Relaxed crystal structures

Ta2Pd (Fmmm), relaxed in r2SCAN:
{"group": "Fmmm", "cell": {"a": 3.647, "b": 4.288, "c": 12.846}, "sites": [["Ta", "8i", 0, 0, 0.3368], ["Pd", "4a", 0, 0, 0]]}

Ta2Au (Fmmm), relaxed in r2SCAN:
{"group": "Fmmm", "cell": {"a": 3.657, "b": 4.302, "c": 13.393}, "sites": [["Ta", "8i", 0, 0, 0.3333], ["Au", "4a", 0, 0, 0]]}
